Crystal record: RaI2Br2 (P1)

This crystal was modelled from RaI4 (P-1; itself a constructed crystal) by replacing 50% of the I by Br in an ordered pattern.

Method
r2SCAN: meta-GGA DFT (VASP), gave the structure
HSE06: hybrid DFT (VASP), at the r2SCAN geometry
PBEsol: plane-wave DFT (VASP), relaxed for itself

Computing times, on virtual CPUs of a shared Intel Xeon server
Method | k-points | One run
r2SCAN (VASP) | 5×3×3 | 3.4 min on 6 CPUs
PBEsol (VASP) | 5×3×3 | 3.4 min on 2 CPUs
SCAN+rVV10 (VASP) | 5×3×3 | 7.4 min on 2 CPUs
MS2 (VASP) | 5×3×3 | 14 min on 2 CPUs
r2SCANh (VASP) | 3×2×2 | 2.4 min on 16 CPUs
HSE06 (VASP) | 3×2×2 | 3.2 min on 16 CPUs
One run is the wall time to compute the 10-atom cell from scratch, at fixed geometry with those k-points, plus any analysis of its bands, orbitals and charges, which differs between methods. Semilocal runs correct the energies, forces and stresses of HSE06 (VASP) for a coarse k-mesh, and a single run's time leaves them out.

Spin-orbit coupling is left out of the properties listed below, though the crystal holds I and Ra. The formation energy's elemental references include the Br2 molecule and the I2 molecule. The HSE06 k-mesh is coarse, which can put its gap about 0.05 eV off.

Structure
data_RaI2Br2
_symmetry_space_group_name_H-M 'P1'
_symmetry_Int_Tables_number 1
_cell_length_a 5.565
_cell_length_b 8.689
_cell_length_c 9.048
_cell_angle_alpha 108.4
_cell_angle_beta 90.3
_cell_angle_gamma 94.36
loop_
_atom_site_label
_atom_site_fract_x
_atom_site_fract_y
_atom_site_fract_z
Br1 0.9374 0.0003 0.2264
I1 0.0478 0.0383 0.796
I2 0.7596 0.6308 0.3883
Br2 0.2596 0.3726 0.5862
Br3 0.7223 0.2947 0.9555
I3 0.2972 0.6937 0.0309
I4 0.6111 0.156 0.4014
Br4 0.36 0.8451 0.6425
Ra1 0.7804 0.594 0.7676
Ra2 0.2246 0.3745 0.2052

Properties
Property | r2SCAN | HSE06 | PBEsol
Band gap (eV) | 1.96 | 2.67 | 1.62
Formation energy (eV/atom) | −1.528 | n/a | −1.399
Volume per atom (Å³) | 41.37 | n/a | 38.54
Harmonic-mean electron mass (m_e) | 0.753 | n/a | 0.512

In r2SCAN the gap is indirect; the valence edge is mainly I p and Br p; the conduction edge is mainly I p and Br p. The machine-learned potential PET-MAD-S 1.6 has no result, as it relaxes the crystal to another structure.